Relaxed crystal structures

Ba8Pd2Au3 (C2/m), relaxed in r2SCAN+rVV10:
{"group": "C2/m", "cell": {"a": 16.073, "b": 9.265, "c": 7.94, "beta": 109.63}, "sites": [["Ba", "4i", 0.1242, 0, 0.7434], ["Ba", "4i", 0.3718, 0, 0.2688], ["Ba", "8j", 0.1302, 0.2428, 0.2648], ["Pd", "4i", 0.2517, 0, 0.5089], ["Au", "2a", 0, 0, 0], ["Au", "4h", 0, 0.2507, 0.5]]}

BaAuC4 (P6/mmm), relaxed in r2SCAN+rVV10:
{"group": "P6/mmm", "cell": {"a": 4.946, "c": 9.272}, "sites": [["Ba", "2e", 0, 0, 0.2905], ["Au", "2d", "1/3", "2/3", 0.5], ["C", "6l", 0.167, 0.334, 0], ["C", "2c", "1/3", "2/3", 0]]}

BaAuC8 (Pmmm), relaxed in r2SCAN+rVV10:
{"group": "Pmmm", "cell": {"a": 4.285, "b": 4.929, "c": 6.017}, "sites": [["Ba", "1a", 0, 0, 0], ["Au", "1f", 0.5, 0.5, 0], ["C", "2j", 0.3328, 0, 0.5], ["C", "2l", 0.3331, 0.5, 0.5], ["C", "4z", 0.1672, 0.2508, 0.5]]}

BaAuC4 (Pmma), no spin, relaxed in r2SCAN+rVV10:
{"group": "Pmma", "cell": {"a": 4.936, "b": 4.291, "c": 9.158}, "sites": [["Ba", "2e", 0.25, 0, 0.2028], ["Au", "2f", 0.25, 0.5, 0.9195], ["C", "4k", 0.25, 0.3338, 0.5014], ["C", "4h", 0, 0.1669, 0.5]]}

Ba3Au3C16 (Pmm2), relaxed in r2SCAN+rVV10:
{"group": "Pmm2", "cell": {"a": 4.933, "b": 4.285, "c": 15.206}, "sites": [["Ba", "1a", 0, 0, 0.007], ["Ba", "1c", 0.5, 0, 0.3845], ["Ba", "1a", 0, 0, 0.6275], ["Au", "1d", 0.5, 0.5, 0.0042], ["Au", "1b", 0, 0.5, 0.4575], ["Au", "1d", 0.5, 0.5, 0.5546], ["C", "2g", 0, 0.3334, 0.2018], ["C", "2h", 0.5, 0.3337, 0.2037], ["C", "4i", 0.2499, 0.1669, 0.2021], ["C", "2g", 0, 0.333, 0.8096], ["C", "2h", 0.5, 0.3336, 0.8054], ["C", "4i", 0.2509, 0.1671, 0.8083]]}

BaPdC8 (Pmm2), relaxed in r2SCAN+rVV10:
{"group": "Pmm2", "cell": {"a": 4.939, "b": 4.288, "c": 5.591}, "sites": [["Ba", "1a", 0, 0, 0], ["Pd", "1d", 0.5, 0.5, 0.074], ["C", "2g", 0, 0.3338, 0.501], ["C", "2h", 0.5, 0.3318, 0.4728], ["C", "4i", 0.2497, 0.1657, 0.4965]]}

BaAuC8 (C2/m), relaxed in r2SCAN+rVV10:
{"group": "C2/m", "cell": {"a": 12.311, "b": 4.283, "c": 4.931, "beta": 101.24}, "sites": [["Ba", "2a", 0, 0, 0], ["Au", "2d", 0, 0.5, 0.5], ["C", "8j", 0.248, 0.3326, 0.1244], ["C", "8j", 0.2516, 0.3333, 0.6255]]}

BaAuC6 (Pmm2), relaxed in r2SCAN+rVV10:
{"group": "Pmm2", "cell": {"a": 4.932, "b": 4.286, "c": 21.216}, "sites": [["Ba", "1a", 0, 0, 0.143], ["Ba", "1a", 0, 0, 0.8583], ["Ba", "1c", 0.5, 0, 0.4133], ["Ba", "1a", 0, 0, 0.5878], ["Au", "1d", 0.5, 0.5, 0.1411], ["Au", "1d", 0.5, 0.5, 0.858], ["Au", "1b", 0, 0.5, 0.4659], ["Au", "1d", 0.5, 0.5, 0.5353], ["C", "2g", 0, 0.3328, -0.0001], ["C", "2h", 0.5, 0.333, -0.0002], ["C", "4i", 0.2509, 0.1672, -0.0001], ["C", "2g", 0, 0.3334, 0.2825], ["C", "2h", 0.5, 0.3336, 0.2837], ["C", "4i", 0.2499, 0.167, 0.2827], ["C", "2g", 0, 0.333, 0.7183], ["C", "2h", 0.5, 0.3335, 0.7155], ["C", "4i", 0.2509, 0.1671, 0.7174]]}

BaAuC6 (R-3m), relaxed in r2SCAN+rVV10:
{"group": "R-3m", "cell": {"a": 4.934, "c": 65.903}, "sites": [["Ba", "6c", 0, 0, 0.0409], ["Ba", "6c", 0, 0, 0.1001], ["Au", "6c", 0, 0, 0.404], ["Au", "6c", 0, 0, 0.7373], ["C", "18h", 0.167, 0.833, 0], ["C", "6c", 0, 0, 0.3333], ["C", "18h", 0.1667, 0.8333, 0.1416], ["C", "18h", 0.8333, 0.1667, 0.1416], ["C", "6c", 0, 0, 0.4745], ["C", "6c", 0, 0, 0.8078]]}

BaAuC6 (R3m), relaxed in r2SCAN+rVV10:
{"group": "R3m", "cell": {"a": 4.937, "c": 65.555}, "sites": [["Ba", "3a", 0, 0, 0.0417], ["Ba", "3a", 0, 0, 0.1016], ["Ba", "3a", 0, 0, 0.1613], ["Ba", "3a", 0, 0, 0.2422], ["Au", "3a", 0, 0, 0.4039], ["Au", "3a", 0, 0, 0.7372], ["Au", "3a", 0, 0, 0.4657], ["Au", "3a", 0, 0, 0.799], ["C", "9b", 0.1667, 0.8333, -0.0002], ["C", "9b", 0.8333, 0.1667, -0.0002], ["C", "3a", 0, 0, 0.3335], ["C", "3a", 0, 0, 0.6668], ["C", "9b", 0.167, 0.833, 0.2026], ["C", "9b", 0.833, 0.167, 0.2026], ["C", "3a", 0, 0, 0.5364], ["C", "3a", 0, 0, 0.8697], ["C", "9b", 0.1666, 0.8334, 0.2828], ["C", "9b", 0.8334, 0.1666, 0.2828], ["C", "3a", 0, 0, 0.6154], ["C", "3a", 0, 0, 0.9488]]}

BaAuC6 (Immm), relaxed in r2SCAN+rVV10:
{"group": "Immm", "cell": {"a": 4.94, "b": 8.548, "c": 46.641}, "sites": [["Ba", "2a", 0, 0, 0], ["Ba", "2c", 0.5, 0.5, 0], ["Ba", "4i", 0, 0, 0.0839], ["Ba", "4i", 0, 0, 0.4152], ["Ba", "4j", 0.5, 0, 0.1954], ["Au", "8l", 0, 0.3336, 0.0436], ["Au", "8l", 0, 0.3327, 0.4566], ["C", "8l", 0, 0.1675, 0.1422], ["C", "8l", 0, 0.3342, 0.1422], ["C", "8l", 0, 0.1661, 0.357], ["C", "8l", 0, 0.3323, 0.3597], ["C", "16o", 0.2499, 0.0843, 0.1407], ["C", "16o", 0.2496, 0.417, 0.1433], ["C", "8l", 0, 0.1666, 0.2507], ["C", "8l", 0, 0.3332, 0.2483], ["C", "16o", 0.2499, 0.0834, 0.2522]]}
